Relaxed point defects in BaGeO3 (P212121)

Each is one defect in a periodic cell, named by the atoms that it adds and removes. Nearby atoms may have rearranged, and its site needn't be the most stable one. Unless it was free, the lattice is the bulk crystal's, which may come from another functional.

One interstitial Ge atom (Ba16Ge17O48, charge +2), loosely relaxed in r2SCAN:
81
Lattice="9.2501 -5.7348 0 -9.2501 -5.7348 0 0 0 -12.875" pbc="T T T"
O -1.357 -10.362 -12.264
O 3.194 -4.644 -12.255
O -6.053 -4.284 -12.226
O -1.525 -4.339 -12.006
Ge 1.419 -10.302 -11.917
O -3.535 -6.396 -11.9
Ge 6.11 -4.702 -11.919
Ge 1.398 -4.605 -11.879
O -7.962 -6.3 -11.767
Ge -3.303 -4.683 -11.82
O 5.805 -6.404 -11.68
O 1.039 -6.292 -11.677
Ba 3.424 -7.358 -11.285
Ba -0.939 -1.689 -11.154
Ba -5.7 -7.737 -11.108
Ba -1.175 -7.573 -11.086
O -3.469 -9.29 -10.655
O 0.942 -9.196 -10.659
O 1.191 -3.454 -10.596
O -3.913 -4 -10.266
Ge -5.678 -4.587 -9.622
O 3.425 -6.433 -8.769
O 8.075 -6.336 -8.782
O -5.314 -6.23 -8.7
O -1.127 -6.374 -8.647
Ba 5.621 -4.773 -8.316
Ba 1.178 -4.734 -8.286
Ba 0.747 -10.306 -8.224
O -5.642 -3.582 -7.951
Ba -3.054 -4.602 -7.765
O 3.479 -3.277 -7.757
O -1.397 -9.228 -7.582
Ge 3.165 -7.63 -7.55
Ge -1.524 -7.51 -7.389
Ge -5.951 -7.321 -7.431
O -0.856 -3.342 -7.443
Ge -1.343 -1.67 -7.425
O 6.106 -7.504 -7.151
O 1.513 -1.322 -7.232
O 1.406 -7.679 -7.118
O -3.281 -7.274 -7.012
O 3.747 -7.26 -5.899
O -0.905 -7.041 -5.761
O -0.844 -0.988 -5.839
O -5.547 -6.828 -5.743
Ge 0.897 -6.942 -5.502
Ge 5.508 -6.921 -5.536
O 1.219 -5.229 -5.475
O 5.66 -5.191 -5.451
Ge 0.962 -0.969 -5.514
Ge -3.763 -6.829 -5.324
O -8.05 -5.001 -5.274
O -3.386 -5.149 -5.063
Ba 3.388 -3.903 -4.687
Ba -1.304 -9.703 -4.645
Ba -5.853 -3.892 -4.468
Ba -1.08 -3.837 -4.468
O 1.22 -2.182 -4.295
O -3.342 -2.233 -4.215
O -3.526 -8.061 -4.131
O 1.198 -7.96 -4.136
O 3.385 -5.069 -2.339
O 8.085 -5.12 -2.321
O -5.707 -5.149 -2.196
O -1.296 -5.078 -2.121
Ba 5.871 -6.773 -1.856
Ba -3.427 -6.799 -1.787
Ba 1.141 -6.751 -1.813
Ba 1.258 -1.056 -1.811
O 3.452 -7.963 -1.37
O -1.181 -8.032 -1.112
O -1.161 -2.221 -1.127
Ge -0.855 -9.738 -1.028
Ge 3.752 -4.023 -1.006
Ge -5.49 -3.899 -1.014
O 3.465 -2.308 -1.044
Ge -0.987 -3.929 -0.857
O 0.94 -9.831 -0.728
O 5.541 -4.192 -0.689
O 0.819 -4.051 -0.61
O -3.73 -3.869 -0.492

One interstitial Ge atom (Ba16Ge17O48, charge +3, atomic moments summing to 0.8 μB), loosely relaxed in r2SCAN:
81
Lattice="9.2501 -5.7348 0 -9.2501 -5.7348 0 0 0 -12.875" pbc="T T T"
O -5.891 -4.489 -12.269
O 3.239 -4.661 -12.234
O -1.216 -10.252 -12.141
O -1.501 -4.404 -12.013
Ge 1.598 -10.442 -11.933
Ge 1.426 -4.665 -11.899
Ge 6.233 -4.671 -11.877
O -7.955 -6.398 -11.822
O -3.514 -6.383 -11.808
Ge -3.295 -4.669 -11.847
O 1.102 -6.367 -11.693
O 5.937 -6.376 -11.694
Ba 3.574 -7.275 -11.351
Ba -1.199 -7.474 -11.108
Ba -0.928 -1.77 -11.096
Ba -5.653 -7.811 -11.011
O -3.384 -9.27 -10.617
O 1.182 -3.509 -10.631
O 1.684 -9.543 -10.36
O -3.928 -3.809 -10.381
Ge -5.752 -4.449 -9.733
O 3.377 -6.319 -8.802
O -5.751 -6.071 -8.76
O -1.18 -6.343 -8.683
O 8.071 -6.316 -8.743
Ba 1.117 -4.664 -8.266
Ba 5.613 -4.718 -8.266
O 3.473 -9.204 -8.148
O 3.441 -3.165 -8.129
Ba 0.712 -10.349 -7.955
Ba -3.149 -4.566 -7.852
Ge 3.083 -7.526 -7.608
O -1.411 -9.179 -7.507
Ge -6.113 -7.325 -7.496
O -0.963 -3.353 -7.455
Ge -1.569 -7.456 -7.4
Ge -1.401 -1.668 -7.405
O 1.334 -7.609 -7.154
O 6.043 -7.466 -7.165
O 1.366 -1.483 -7.156
O -3.349 -7.232 -7.103
O 3.688 -7.271 -5.95
O -5.634 -6.941 -5.808
O -0.967 -6.929 -5.781
O -0.926 -1.006 -5.795
Ge 0.839 -6.901 -5.516
Ge 5.441 -6.916 -5.54
Ge -3.849 -6.819 -5.408
O 1.227 -5.205 -5.45
O 5.6 -5.188 -5.414
Ge 0.873 -1.043 -5.441
O -8.076 -5.077 -5.24
O -3.537 -5.122 -5.181
Ba -1.342 -9.672 -4.578
Ba 3.362 -3.907 -4.582
Ba -5.902 -3.859 -4.484
Ba -1.18 -3.91 -4.53
O -3.557 -8.012 -4.186
O 1.116 -7.967 -4.18
O 1.13 -2.25 -4.223
O -3.428 -2.236 -4.219
O 3.503 -5.118 -2.287
O -5.708 -5.157 -2.243
O 8.225 -5.109 -2.212
O -1.28 -5.093 -2.148
Ba 5.938 -6.778 -1.861
Ba -3.413 -6.821 -1.79
Ba 1.192 -6.751 -1.832
Ba 1.277 -1.13 -1.786
O 3.506 -7.985 -1.298
O -1.135 -8.005 -1.107
Ge -5.414 -3.934 -1.052
O -1.122 -2.251 -1.076
O 3.516 -2.346 -1.055
Ge 3.847 -4.046 -0.968
Ge -0.764 -9.691 -0.945
Ge -0.961 -3.968 -0.865
O 1.034 -9.67 -0.56
O 5.643 -4.176 -0.644
O 0.846 -4.135 -0.635
O -3.647 -3.934 -0.576

One interstitial Ge atom (Ba16Ge17O48, charge +1, atomic moments summing to 0.5 μB), loosely relaxed in r2SCAN:
81
Lattice="9.2501 -5.7348 0 -9.2501 -5.7348 0 0 0 -12.875" pbc="T T T"
O -1.358 -10.368 -12.268
O 3.207 -4.641 -12.251
O -6.053 -4.279 -12.235
O -1.495 -4.345 -12.025
Ge 1.422 -10.301 -11.922
O -3.528 -6.384 -11.922
Ge 6.108 -4.702 -11.919
Ge 1.403 -4.601 -11.888
O -7.971 -6.3 -11.787
Ge -3.283 -4.668 -11.82
O 5.808 -6.405 -11.684
O 1.042 -6.291 -11.694
Ba 3.429 -7.372 -11.276
Ba -0.946 -1.701 -11.152
Ba -5.69 -7.705 -11.109
Ba -1.187 -7.558 -11.093
O -3.465 -9.288 -10.653
O 0.91 -9.197 -10.677
O 1.203 -3.449 -10.599
O -3.917 -3.97 -10.274
Ge -5.694 -4.578 -9.631
O 3.414 -6.426 -8.758
O 8.077 -6.336 -8.779
O -5.304 -6.249 -8.721
O -1.134 -6.381 -8.644
Ba 5.618 -4.775 -8.305
Ba 1.175 -4.728 -8.268
Ba 0.752 -10.301 -8.209
O -5.652 -3.619 -7.891
Ba -3.069 -4.603 -7.782
O 3.472 -3.315 -7.709
O -1.397 -9.232 -7.575
Ge 3.158 -7.644 -7.545
Ge -1.524 -7.512 -7.376
Ge -5.943 -7.337 -7.429
O -0.862 -3.352 -7.439
Ge -1.345 -1.677 -7.423
O 1.51 -1.338 -7.228
O 1.385 -7.662 -7.115
O 6.099 -7.5 -7.148
O -3.286 -7.283 -7.003
O 3.73 -7.235 -5.886
O -0.851 -0.994 -5.831
O -0.916 -7.044 -5.739
O -5.558 -6.843 -5.72
Ge 0.891 -6.937 -5.487
Ge 5.496 -6.916 -5.53
O 1.207 -5.22 -5.451
Ge 0.961 -0.977 -5.511
O 5.668 -5.186 -5.448
Ge -3.767 -6.828 -5.315
O -8.059 -5.006 -5.263
O -3.397 -5.144 -5.06
Ba -1.303 -9.708 -4.652
Ba 3.39 -3.911 -4.696
Ba -5.851 -3.89 -4.502
Ba -1.095 -3.834 -4.511
O 1.206 -2.186 -4.276
O -3.349 -2.224 -4.203
O -3.524 -8.065 -4.121
O 1.199 -7.964 -4.126
O 3.394 -5.069 -2.341
O 8.079 -5.118 -2.321
O -5.712 -5.143 -2.206
O -1.262 -5.08 -2.152
Ba -3.415 -6.784 -1.788
Ba 5.87 -6.78 -1.845
Ba 1.149 -6.749 -1.813
Ba 1.264 -1.05 -1.812
O 3.454 -7.954 -1.361
O -1.18 -8.027 -1.107
O 3.475 -2.305 -1.052
O -1.143 -2.219 -1.147
Ge -0.858 -9.734 -1.029
Ge 3.757 -4.022 -1.008
Ge -5.48 -3.893 -1.021
Ge -0.964 -3.93 -0.878
O 0.937 -9.835 -0.736
O 5.548 -4.191 -0.692
O 0.848 -4.042 -0.63
O -3.713 -3.884 -0.523

O in place of one Ba atom (Ba15Ge16O49, charge -2), loosely relaxed in r2SCAN:
80
Lattice="9.2501 -5.7348 0 -9.2501 -5.7348 0 0 0 -12.875" pbc="T T T"
O -5.909 -4.645 -12.324
O -1.338 -10.3 -12.242
O 3.283 -4.395 -12.224
O -1.295 -4.317 -12.218
Ge 1.527 -10.397 -12.032
O -8.032 -6.37 -11.926
O 5.761 -6.318 -11.863
Ge -3.075 -4.589 -11.937
Ge 1.489 -4.559 -11.928
Ge 6.106 -4.612 -11.921
O -3.296 -6.314 -11.802
O 1.198 -6.258 -11.724
Ba -5.66 -7.46 -11.196
Ba -1.023 -1.679 -11.166
Ba 3.53 -7.636 -11.052
Ba -0.956 -7.676 -11.015
O 1.244 -9.135 -10.901
O -3.427 -9.265 -10.591
O -3.472 -3.536 -10.616
O 1.168 -3.424 -10.648
O -5.544 -6.572 -8.783
O 7.743 -6.512 -8.848
O -1.162 -6.423 -8.668
O 3.244 -6.443 -8.722
Ba -3.446 -4.872 -8.313
Ba 1.016 -4.58 -8.319
Ba 5.68 -4.679 -8.186
O -1.226 -9.247 -7.466
O -1.206 -3.476 -7.454
O 3.34 -3.506 -7.454
O -5.327 -3.312 -7.49
O 2.376 -9.273 -7.448
Ge -6.125 -7.493 -7.443
Ge 2.854 -7.479 -7.383
Ge -1.597 -1.767 -7.44
Ge -1.443 -7.539 -7.348
O 1.339 -1.569 -7.173
O -3.268 -7.425 -7.088
O 5.879 -7.415 -7.065
O 1.164 -6.914 -6.969
O -0.999 -1.099 -5.863
O -5.616 -6.93 -5.787
O 3.484 -6.985 -5.741
O -1.079 -6.919 -5.66
Ge 0.785 -1.187 -5.503
Ge -3.811 -6.903 -5.445
Ge 5.285 -6.914 -5.447
O -3.511 -5.201 -5.258
O 5.619 -5.213 -5.264
Ge 0.695 -6.872 -5.233
Ba -1.251 -9.824 -4.771
Ba -5.955 -4.051 -4.809
O -8.155 -5.436 -4.661
Ba 3.307 -3.962 -4.619
Ba -1.338 -3.912 -4.559
O 1.02 -5.344 -4.489
O 1.026 -2.503 -4.376
O 1.018 -8.229 -4.189
O -3.558 -8.055 -4.165
O -3.615 -2.287 -4.152
O -5.649 -5.099 -2.365
O 7.973 -5.078 -2.293
O -1.177 -5.19 -2.205
O 3.546 -5.158 -2.235
Ba 1.253 -0.979 -2.084
Ba 1.255 -6.771 -1.875
Ba -3.335 -6.824 -1.831
Ba 5.846 -6.766 -1.837
O -1.087 -2.284 -1.447
O 3.476 -2.264 -1.341
O -1.073 -8.002 -1.076
O 3.489 -8.024 -1.117
Ge -5.39 -3.988 -1.06
Ge -0.8 -3.95 -1.051
Ge -0.821 -9.723 -1.024
Ge 3.805 -3.94 -1.026
O 0.98 -9.92 -0.839
O 0.993 -4.06 -0.727
O -3.595 -4.033 -0.711
O 5.595 -3.947 -0.657

O in place of one Ba atom (Ba15Ge16O49, charge -4), loosely relaxed in r2SCAN:
80
Lattice="9.2501 -5.7348 0 -9.2501 -5.7348 0 0 0 -12.875" pbc="T T T"
O -5.911 -4.579 -12.329
O -1.315 -4.406 -12.26
O -1.359 -10.22 -12.221
O 3.242 -4.346 -12.215
Ge 1.537 -10.334 -11.991
Ge 6.08 -4.578 -11.975
O -8.051 -6.298 -11.866
O 5.759 -6.287 -11.927
Ge -3.099 -4.609 -11.926
Ge 1.445 -4.545 -11.927
O 1.205 -6.265 -11.83
O -3.35 -6.321 -11.741
Ba -1.055 -1.706 -11.186
Ba 3.56 -7.586 -11.088
Ba -5.717 -7.47 -11.051
Ba -0.959 -7.63 -11
O 1.266 -9.071 -10.858
O -3.482 -9.214 -10.669
O -3.473 -3.503 -10.642
O 1.091 -3.461 -10.619
O 7.849 -6.514 -8.922
O 3.397 -6.28 -8.822
O -5.623 -6.59 -8.726
O -1.137 -6.388 -8.699
Ba -3.625 -4.849 -8.259
Ba 5.583 -4.514 -8.274
Ba 1.016 -4.553 -8.155
O -1.226 -9.296 -7.674
O 3.402 -3.384 -7.575
O 3.772 -8.978 -7.521
Ge -1.421 -7.595 -7.462
Ge 3.177 -7.367 -7.471
O -1.473 -3.401 -7.441
Ge -1.539 -1.644 -7.437
Ge -6.382 -7.369 -7.323
O -3.207 -7.484 -7.119
O 1.39 -7.314 -7.143
O 5.962 -6.948 -7.028
O 1.148 -2.304 -6.946
O -7.247 -5.819 -6.628
O -0.92 -0.952 -5.883
O -0.915 -7.095 -5.793
O 3.601 -6.634 -5.844
O -5.475 -7.259 -5.627
Ge -3.723 -6.975 -5.457
Ge 0.855 -6.896 -5.469
Ge 0.901 -1.035 -5.498
Ge 5.348 -6.808 -5.355
O -3.478 -5.245 -5.375
O 1.009 -5.187 -5.205
Ba -6.055 -4.186 -4.933
Ba -1.196 -9.802 -4.782
Ba 3.224 -3.918 -4.708
Ba -1.262 -3.816 -4.718
O 5.689 -5.275 -4.603
O -8.325 -5.397 -4.304
O -3.651 -2.411 -4.268
O 1.236 -8.012 -4.191
O 1.036 -2.347 -4.25
O -3.238 -7.99 -4.122
O -5.65 -5.06 -2.381
O -1.11 -5.12 -2.305
O 3.398 -5.085 -2.219
O 7.949 -4.998 -2.237
Ba 1.203 -0.937 -2.065
Ba 5.815 -6.633 -2.019
Ba -3.348 -6.78 -1.85
Ba 1.264 -6.777 -1.848
O -1.185 -2.243 -1.357
O 3.477 -2.187 -1.301
O 3.536 -7.98 -1.126
Ge -5.38 -3.954 -1.083
Ge -0.838 -3.921 -1.077
Ge -0.822 -9.646 -0.992
O -1.078 -7.922 -1.033
Ge 3.741 -3.875 -1.024
O 0.978 -9.816 -0.786
O -3.594 -4.083 -0.719
O 0.953 -3.981 -0.71
O 5.546 -3.942 -0.711

O in place of one Ba atom (Ba15Ge16O49, charge -1, atomic moments summing to 0.8 μB), loosely relaxed in r2SCAN:
80
Lattice="9.2501 -5.7348 0 -9.2501 -5.7348 0 0 0 -12.875" pbc="T T T"
O -5.913 -4.61 -12.295
O -1.336 -10.26 -12.248
O 3.296 -4.358 -12.213
O -1.303 -4.361 -12.147
Ge 1.518 -10.36 -12.04
O -8.037 -6.329 -11.9
Ge -3.094 -4.574 -11.882
Ge 6.113 -4.559 -11.908
Ge 1.513 -4.501 -11.863
O -3.34 -6.298 -11.803
O 5.761 -6.265 -11.84
O 1.24 -6.151 -11.411
Ba 3.539 -7.572 -11.078
Ba -5.68 -7.415 -11.141
Ba -1.02 -1.648 -11.107
Ba -0.972 -7.611 -11.031
O 1.226 -9.066 -10.95
O -3.414 -9.201 -10.586
O -3.504 -3.527 -10.554
O 1.203 -3.298 -10.641
O 7.572 -6.503 -8.794
O -5.541 -6.585 -8.709
O -1.212 -6.39 -8.679
O 3.538 -6.338 -8.669
O 2.286 -9.412 -8.563
Ba 0.984 -4.651 -8.416
Ba -3.5 -4.842 -8.261
Ba 5.7 -4.58 -8.192
O 3.3 -9.13 -7.661
O -1.159 -9.23 -7.474
O -1.177 -3.519 -7.544
Ge -1.663 -1.844 -7.453
Ge -6.183 -7.523 -7.407
Ge -1.459 -7.535 -7.382
O 3.264 -3.538 -7.408
Ge 3.08 -7.297 -7.329
O 1.292 -1.52 -7.176
O -3.27 -7.477 -7.073
O 5.817 -7.735 -6.969
O 1.34 -7.077 -7.022
O -1.08 -1.176 -5.864
O -0.984 -6.851 -5.754
O -5.639 -6.975 -5.746
O 3.605 -7.173 -5.634
Ge -3.835 -6.899 -5.457
Ge 0.714 -1.215 -5.503
Ge 5.423 -6.993 -5.366
O 5.637 -5.267 -5.359
O -3.564 -5.176 -5.378
Ge 0.77 -6.919 -5.298
Ba -1.264 -9.807 -4.765
O -8.202 -5.445 -4.714
Ba -5.991 -4.112 -4.661
O 1.129 -5.393 -4.58
Ba -1.293 -4.017 -4.609
Ba 3.325 -3.916 -4.566
O 0.983 -2.52 -4.372
O 1.038 -8.269 -4.24
O -3.493 -8.004 -4.16
O -3.488 -2.312 -4.034
O -5.614 -5.093 -2.319
O 7.959 -5.049 -2.3
O 3.573 -5.181 -2.214
O -1.2 -5.119 -2.198
Ba 1.222 -0.994 -2.067
Ba 1.268 -6.756 -1.945
Ba -3.331 -6.825 -1.778
Ba 5.885 -6.775 -1.741
O 3.449 -2.289 -1.424
O -1.04 -2.245 -1.221
O -1.031 -7.971 -1.082
O 3.468 -8.009 -1.117
Ge -0.813 -9.701 -1.031
Ge -5.377 -3.962 -1.021
Ge -0.809 -3.95 -0.974
Ge 3.811 -3.938 -1.025
O 0.987 -9.927 -0.863
O 0.982 -4.165 -0.685
O -3.591 -3.966 -0.648
O 5.596 -3.893 -0.643

O in place of one Ba atom (Ba15Ge16O49, charge -3, atomic moments summing to 0.9 μB), loosely relaxed in r2SCAN:
80
Lattice="9.2501 -5.7348 0 -9.2501 -5.7348 0 0 0 -12.875" pbc="T T T"
O -5.895 -4.595 -12.33
O -1.296 -4.385 -12.251
O -1.349 -10.239 -12.23
O 3.255 -4.348 -12.213
Ge 1.55 -10.345 -12.001
Ge 6.09 -4.586 -11.977
O -8.04 -6.309 -11.879
O 5.767 -6.294 -11.928
Ge -3.078 -4.602 -11.927
Ge 1.459 -4.543 -11.912
O -3.325 -6.318 -11.756
O 1.209 -6.26 -11.793
Ba -1.041 -1.692 -11.189
Ba 3.568 -7.579 -11.089
Ba -5.69 -7.453 -11.13
Ba -0.957 -7.64 -10.997
O 1.277 -9.08 -10.871
O -3.467 -9.222 -10.667
O -3.46 -3.508 -10.636
O 1.119 -3.459 -10.597
O 7.759 -6.488 -8.915
O -5.56 -6.622 -8.753
O 3.397 -6.311 -8.786
O -1.15 -6.387 -8.68
Ba -3.604 -4.803 -8.261
Ba 5.61 -4.563 -8.293
Ba 1.009 -4.609 -8.177
O -1.263 -9.282 -7.596
O 3.708 -9.032 -7.467
Ge -1.449 -7.575 -7.429
Ge -6.264 -7.425 -7.371
Ge 3.152 -7.401 -7.445
O -1.398 -3.392 -7.432
O 3.407 -3.446 -7.447
Ge -1.585 -1.647 -7.445
O -3.243 -7.44 -7.108
O 1.362 -7.308 -7.129
O 1.181 -2.134 -7.105
O 5.92 -7.03 -7.004
O -7.454 -5.859 -6.839
O -0.945 -0.949 -5.894
O -0.942 -7.037 -5.769
O 3.573 -6.682 -5.806
O -5.552 -7.092 -5.673
Ge -3.764 -6.927 -5.459
Ge 0.841 -6.866 -5.456
Ge 0.842 -1.016 -5.488
Ge 5.323 -6.832 -5.33
O -3.496 -5.209 -5.344
O 1.031 -5.154 -5.222
Ba -5.995 -4.107 -4.873
Ba -1.224 -9.748 -4.752
Ba -1.287 -3.854 -4.674
Ba 3.281 -3.905 -4.672
O 5.695 -5.288 -4.618
O -8.259 -5.367 -4.364
O 1.035 -2.36 -4.337
O 1.207 -7.999 -4.186
O -3.671 -2.422 -4.227
O -3.366 -8 -4.147
O -5.637 -5.062 -2.381
O -1.093 -5.137 -2.292
O 7.989 -5.015 -2.258
O 3.414 -5.104 -2.221
Ba 1.222 -0.941 -2.052
Ba 5.836 -6.644 -1.98
Ba -3.335 -6.792 -1.833
Ba 1.271 -6.789 -1.815
O -1.148 -2.254 -1.393
O 3.481 -2.205 -1.326
O 3.544 -7.991 -1.129
Ge -5.359 -3.96 -1.076
Ge -0.814 -3.927 -1.073
Ge -0.806 -9.666 -0.997
O -1.074 -7.946 -1.046
Ge 3.748 -3.892 -1.025
O 0.995 -9.828 -0.798
O -3.574 -4.083 -0.721
O 0.975 -3.995 -0.702
O 5.555 -3.944 -0.713

O in place of one Ba atom (Ba15Ge16O49, charge +1, atomic moments summing to 0.8 μB), loosely relaxed in r2SCAN:
80
Lattice="9.2501 -5.7348 0 -9.2501 -5.7348 0 0 0 -12.875" pbc="T T T"
O -1.255 -4.555 -12.212
O 3.353 -4.541 -12.203
O -1.252 -10.101 -12.071
O -5.837 -4.378 -12.065
O 5.961 -6.284 -11.866
Ge -3.043 -4.572 -11.856
Ge 1.55 -4.644 -11.893
Ge 6.192 -4.558 -11.872
Ge 1.655 -10.352 -11.804
O 1.268 -6.354 -11.683
O -7.941 -6.289 -11.718
O -3.401 -6.264 -11.635
Ba 3.758 -7.392 -11.156
Ba -1.061 -7.443 -11.06
Ba -0.963 -1.757 -11.064
Ba -5.63 -7.581 -11.01
O 1.237 -3.487 -10.632
O -3.304 -3.407 -10.594
O -3.461 -9.239 -10.55
O 1.345 -9.181 -10.375
O 1.813 -9.746 -9.103
O 7.749 -6.374 -8.771
O 3.063 -9.081 -8.715
O -1.254 -6.363 -8.67
O 3.328 -6.265 -8.72
O -5.578 -6.402 -8.61
Ba -3.51 -4.683 -8.293
Ba 5.559 -4.7 -8.195
Ba 1.039 -4.611 -8.234
Ge 2.822 -7.539 -7.683
O -1.145 -3.434 -7.564
O 3.309 -3.399 -7.501
O -1.368 -9.235 -7.417
Ge -1.509 -7.474 -7.37
Ge -1.575 -1.748 -7.441
Ge -6.21 -7.415 -7.344
O 5.874 -7.65 -7.152
O 1.113 -7.478 -7.198
O -3.319 -7.496 -7.074
O 1.269 -1.473 -7.078
O 3.518 -7.613 -6.044
O -1.095 -1.132 -5.803
O -5.658 -6.936 -5.676
O -1.02 -6.935 -5.718
Ge 5.237 -7.099 -5.557
Ge 0.789 -6.953 -5.453
Ge -3.847 -6.881 -5.438
O 5.411 -5.367 -5.419
O -3.562 -5.162 -5.416
Ge 0.688 -1.165 -5.397
O 1.217 -5.282 -5.318
Ba -1.287 -4.008 -4.674
Ba -1.339 -9.798 -4.615
O -8.257 -5.382 -4.625
Ba 3.306 -3.87 -4.578
Ba -6.001 -4.13 -4.52
O 0.961 -2.469 -4.262
O 1.082 -8.101 -4.189
O -3.661 -2.351 -4.172
O -3.508 -7.986 -4.139
O -1.107 -5.106 -2.285
O 3.613 -5.114 -2.248
O -1.031 -10.775 -2.112
O -5.768 -5.093 -2.114
Ba 1.249 -1.027 -1.946
Ba 1.324 -6.78 -1.827
Ba 5.951 -6.773 -1.849
Ba -3.339 -6.792 -1.746
O 3.504 -2.272 -1.165
O 3.6 -7.953 -1.092
O -1.053 -7.917 -1.075
O -1.038 -2.28 -1.134
Ge -0.753 -3.992 -0.997
Ge 3.873 -3.96 -0.973
Ge -0.736 -9.611 -0.863
Ge -5.362 -3.92 -0.906
O 1.041 -4.158 -0.691
O -3.572 -4.064 -0.64
O 5.676 -3.95 -0.63
O 1.054 -9.571 -0.418

O in place of one Ge atom (Ba16Ge15O49, charge -2), loosely relaxed in r2SCAN:
80
Lattice="9.2501 -5.7348 0 -9.2501 -5.7348 0 0 0 -12.875" pbc="T T T"
O -1.295 -10.22 -12.222
O -5.928 -4.468 -12.226
O 3.302 -4.493 -12.235
O -1.315 -4.405 -12.169
Ge 1.525 -10.354 -11.947
O -8.005 -6.334 -11.857
Ge -3.112 -4.58 -11.873
Ge 1.507 -4.551 -11.9
Ge 6.158 -4.595 -11.909
O -3.386 -6.297 -11.781
O 5.857 -6.306 -11.829
O 1.198 -6.228 -11.561
Ba -5.646 -7.519 -11.057
Ba 3.592 -7.516 -11.111
Ba -1.013 -1.747 -11.062
Ba -1.026 -7.56 -11.041
O 1.18 -9.269 -10.639
O -3.413 -9.245 -10.591
O -3.46 -3.483 -10.572
O 1.216 -3.397 -10.634
O 3.696 -6.443 -8.783
O -5.831 -6.378 -8.724
O -1.376 -6.364 -8.744
O 8.116 -6.391 -8.67
Ba 1.023 -4.902 -8.41
Ba 1.064 -10.275 -8.167
Ba 5.65 -4.7 -8.179
Ba -3.616 -4.646 -8.16
O 1.282 -7.44 -7.772
O -1.085 -3.53 -7.619
O 3.274 -3.514 -7.63
O -1.237 -9.172 -7.548
Ge 3.018 -7.485 -7.519
O 3.436 -9.204 -7.431
Ge -6.099 -7.508 -7.411
Ge -1.659 -7.477 -7.426
Ge -1.401 -1.824 -7.401
O -3.523 -7.543 -7.266
O 6.049 -7.524 -7.115
O 1.35 -1.541 -7.09
O 3.655 -6.815 -5.925
O -5.571 -7.062 -5.751
O -1.625 -6.853 -5.752
O -0.94 -1.369 -5.713
Ge -3.682 -6.909 -5.511
Ge 5.435 -6.889 -5.536
Ge 0.845 -1.211 -5.392
O -3.663 -5.152 -5.323
O 5.836 -5.196 -5.343
O 1.057 -7.021 -5.007
O -8.16 -5.272 -4.975
Ba -1.207 -4.262 -4.778
Ba -1.191 -9.461 -4.703
Ba 3.396 -4.046 -4.741
Ba -5.904 -3.863 -4.686
O 1.13 -5.685 -4.386
O 1.173 -2.454 -4.202
O -3.609 -2.244 -4.19
O -3.577 -8.016 -4.135
O 1.11 -8.087 -3.993
O -1.153 -10.733 -2.292
O -5.705 -5.059 -2.261
O 3.585 -5.04 -2.274
O -1.228 -5.015 -2.227
Ba 1.275 -6.657 -1.86
Ba 5.926 -6.716 -1.908
Ba 1.285 -0.972 -1.947
Ba -3.384 -6.743 -1.844
O 3.544 -7.937 -1.167
O -1.09 -7.92 -1.085
O -1.066 -2.169 -1.115
O 3.493 -2.206 -1.112
Ge -0.791 -9.631 -1.001
Ge -5.401 -3.906 -1.001
Ge -0.837 -3.888 -0.974
Ge 3.845 -3.904 -0.993
O 1.007 -9.782 -0.716
O 0.966 -4.063 -0.684
O 5.636 -3.963 -0.653
O -3.611 -3.991 -0.645

O in place of one Ge atom (Ba16Ge15O49, charge -4), loosely relaxed in r2SCAN:
80
Lattice="9.2501 -5.7348 0 -9.2501 -5.7348 0 0 0 -12.875" pbc="T T T"
O 3.285 -4.629 -12.199
O -1.399 -4.503 -12.168
O -6.017 -4.413 -12.158
O -1.074 -10.425 -11.865
Ge 1.374 -10.332 -11.873
Ge 6.414 -4.664 -11.864
Ge -3.208 -4.589 -11.865
Ge 1.49 -4.618 -11.867
O 5.852 -6.339 -11.81
O -3.482 -6.305 -11.746
O -7.961 -6.319 -11.605
O 1.187 -6.231 -11.33
Ba -1.045 -7.637 -11.111
Ba 3.556 -7.502 -11.008
Ba -1.033 -1.744 -11.046
Ba -5.641 -7.65 -10.929
O 1.182 -3.352 -10.72
O -3.394 -9.284 -10.621
O 1.204 -9.134 -10.622
O -3.49 -3.489 -10.548
O -1.192 -6.349 -8.745
O -5.827 -6.211 -8.728
O 7.981 -6.369 -8.637
O 3.338 -6.434 -8.548
Ba 1.034 -10.437 -8.323
Ba 1.053 -4.782 -8.33
Ba -3.618 -4.733 -8.196
Ba 5.684 -4.618 -8.232
O 3.438 -3.322 -8.158
O -1.233 -3.485 -7.697
O -1.188 -9.245 -7.591
O 3.273 -9.224 -7.492
Ge -6.023 -7.454 -7.508
Ge -1.197 -7.486 -7.409
O 0.945 -7.541 -7.36
Ge -1.568 -1.811 -7.392
Ge 2.725 -7.555 -7.333
O -3.253 -7.53 -7.311
O 5.895 -7.524 -7.064
O 1.418 -1.712 -7.139
O -5.419 -7.079 -5.868
O 1.252 -4.702 -5.771
O -0.937 -1.352 -5.753
O 3.422 -7.131 -5.68
O -1.41 -6.94 -5.7
Ge -3.435 -6.947 -5.6
Ge 5.221 -6.946 -5.481
O -8.148 -5.138 -5.529
Ge 0.866 -1.133 -5.523
O -3.537 -5.182 -5.41
O 5.585 -5.234 -5.413
Ba -1.273 -9.7 -4.841
Ba -1.136 -4.174 -4.801
Ba -5.866 -4.117 -4.671
Ba 3.395 -3.803 -4.597
O 1.208 -5.216 -4.402
O -3.467 -7.98 -4.158
O -3.616 -2.256 -4.149
O 1.272 -2.032 -4.097
O 0.565 -8.821 -3.156
Ba 1.367 -6.544 -2.293
O -1.287 -5.051 -2.26
O 8.081 -5.097 -2.281
O -5.703 -5.137 -2.212
O 3.707 -5.05 -2.243
Ba -3.325 -6.842 -1.767
Ba 5.958 -6.761 -1.798
Ge -0.318 -9.393 -1.725
Ba 1.277 -1.052 -1.686
O 3.454 -7.956 -1.218
O -1.046 -2.272 -1.053
O -1.008 -7.966 -0.959
Ge -5.54 -3.927 -0.958
O 3.538 -2.312 -1.017
Ge -0.869 -4.003 -0.948
Ge 3.963 -4.001 -0.88
O 1.117 -9.938 -0.735
O 0.925 -4.256 -0.676
O -3.714 -3.977 -0.615
O 5.744 -4.027 -0.579
